Relaxed structures: Fm-3m Ag(100) on F-43m YNiSb(100)

5 cells of Ag(100) on 2 of YNiSb(100), with [031] along [001]; the film is strained by −2.2% and −2.2% in the plane and +3.0% along its normal. The learned potential PET-MAD placed the film on the substrate, for up to three pairs of terminations. DFT then relaxed up to 6 Å on each side of the interface, with the rest of the substrate held and the rest of the film rigid, and the same atoms of each slab alone.

The interface (30 Ag, 14 Ni, 14 Sb and 14 Y atoms), relaxed in r2SCAN+rVV10:
72
Lattice="4.4633 4.4633 0 -4.4633 4.4633 0 0 0 48" pbc="T T F"
Ni -2.23 4.466 7.307
Sb -2.235 2.242 8.443
Sb -2.234 6.688 8.441
Y 0.083 4.466 8.489
Y 4.376 4.467 8.489
Ni 0 2.235 10.059
Ni 0 6.698 10.059
Y -2.234 2.239 11.621
Sb 0.006 4.463 11.623
Sb 4.453 4.464 11.623
Y -2.232 6.688 11.62
Ni -2.232 4.463 13.188
Ni 2.232 4.463 13.188
Y 0 0 14.766
Sb -2.232 2.232 14.766
Sb 2.232 2.232 14.766
Y 0 4.463 14.766
Ni 0 2.232 16.344
Ni 0 6.695 16.344
Sb 0 0 17.922
Y -2.232 2.232 17.922
Y 2.232 2.232 17.922
Sb 0 4.463 17.922
Ni -2.232 4.463 19.5
Ni 2.232 4.463 19.5
Y 0 0 21.078
Sb -2.232 2.232 21.078
Sb 2.232 2.232 21.078
Y 0 4.463 21.078
Ni 0 2.232 22.656
Ni 0 6.695 22.656
Y -2.228 2.231 24.208
Sb 0 4.467 24.248
Y -2.235 6.69 24.208
Sb 0 8.917 24.248
Ni -2.231 4.459 25.799
Ni 2.232 4.46 25.78
Sb -2.136 2.233 27.315
Sb 2.139 2.219 27.311
Y 0.028 4.62 27.452
Y -0.027 8.757 27.452
Ni 0.004 2.22 28.662
Ag 0.014 6.677 30.093
Ag 1.841 3.116 30.211
Ag 2.646 5.769 30.214
Ag -0.891 4.018 30.346
Ag -3.551 4.875 30.342
Ag 3.574 3.987 32.311
Ag 0.913 4.898 32.312
Ag 0.011 2.212 32.352
Ag -2.683 3.09 32.364
Ag -1.758 5.797 32.365
Ag 1.795 3.111 34.436
Ag -0.88 3.997 34.446
Ag -3.561 4.888 34.446
Ag 2.691 5.773 34.436
Ag 0.012 6.674 34.451
Ag 0.012 2.21 36.544
Ag -2.666 3.103 36.544
Ag 3.582 3.995 36.544
Ag 0.905 4.888 36.544
Ag -1.773 5.781 36.544
Ag 1.793 3.099 38.653
Ag -0.885 3.992 38.653
Ag -3.563 4.884 38.653
Ag 2.686 5.777 38.653
Ag 0.008 6.67 38.653
Ag 0.007 2.208 40.727
Ag -2.671 3.1 40.727
Ag 3.578 3.993 40.727
Ag 0.9 4.886 40.727
Ag -1.778 5.778 40.727

The slab of F-43m YNiSb(100) alone (14 Ni, 14 Sb and 14 Y atoms), relaxed in r2SCAN+rVV10:
42
Lattice="4.4633 4.4633 0 -4.4633 4.4633 0 0 0 34.56" pbc="T T F"
Ni -2.23 4.466 6.664
Sb -2.235 2.242 7.8
Y 0.083 4.466 7.846
Y 4.376 4.467 7.846
Sb -2.234 6.688 7.798
Ni 0 2.235 9.416
Ni 0 6.698 9.416
Y -2.234 2.239 10.978
Sb 0.006 4.463 10.98
Sb 4.453 4.464 10.98
Y -2.232 6.688 10.977
Ni -2.232 4.463 12.545
Ni 2.232 4.463 12.545
Y 0 0 14.123
Sb -2.232 2.232 14.123
Sb 2.232 2.232 14.123
Y 0 4.463 14.123
Ni 0 2.232 15.701
Ni 0 6.695 15.701
Sb 0 0 17.279
Y -2.232 2.232 17.279
Y 2.232 2.232 17.279
Sb 0 4.463 17.279
Ni -2.232 4.463 18.857
Ni 2.232 4.463 18.857
Y 0 0 20.435
Sb -2.232 2.232 20.435
Sb 2.232 2.232 20.435
Y 0 4.463 20.435
Ni 0 2.232 22.013
Ni 0 6.695 22.013
Y -2.222 2.231 23.588
Y 2.22 2.231 23.588
Sb -0.001 4.473 23.589
Sb -0.001 8.916 23.589
Ni -2.234 4.463 25.136
Ni 2.229 4.464 25.135
Y -0.003 4.56 26.723
Y -0.003 8.828 26.722
Sb -2.228 2.23 26.765
Sb 2.221 2.23 26.765
Ni -0.003 2.229 27.854

The strained slab of Fm-3m Ag(100) alone (30 Ag atoms), relaxed in r2SCAN+rVV10:
30
Lattice="4.4633 4.4633 0 -4.4633 4.4633 0 0 0 24" pbc="T T F"
Ag 1.796 3.098 6.766
Ag -0.882 3.991 6.766
Ag -3.56 4.884 6.766
Ag 2.688 5.776 6.766
Ag 0.01 6.669 6.766
Ag 0.011 2.205 8.841
Ag -2.667 3.098 8.841
Ag 3.581 3.99 8.841
Ag 0.903 4.883 8.841
Ag -1.774 5.776 8.841
Ag 1.797 3.098 10.949
Ag -0.881 3.99 10.949
Ag -3.559 4.883 10.949
Ag 2.69 5.776 10.949
Ag 0.012 6.668 10.949
Ag 0.013 2.205 13.051
Ag -2.665 3.098 13.051
Ag 3.583 3.99 13.051
Ag 0.905 4.883 13.051
Ag -1.772 5.776 13.051
Ag 1.794 3.094 15.16
Ag -0.884 3.987 15.16
Ag -3.562 4.879 15.16
Ag 2.687 5.772 15.16
Ag 0.009 6.665 15.16
Ag 0.008 2.203 17.234
Ag -2.67 3.095 17.234
Ag 3.579 3.988 17.234
Ag 0.901 4.881 17.234
Ag -1.777 5.773 17.234
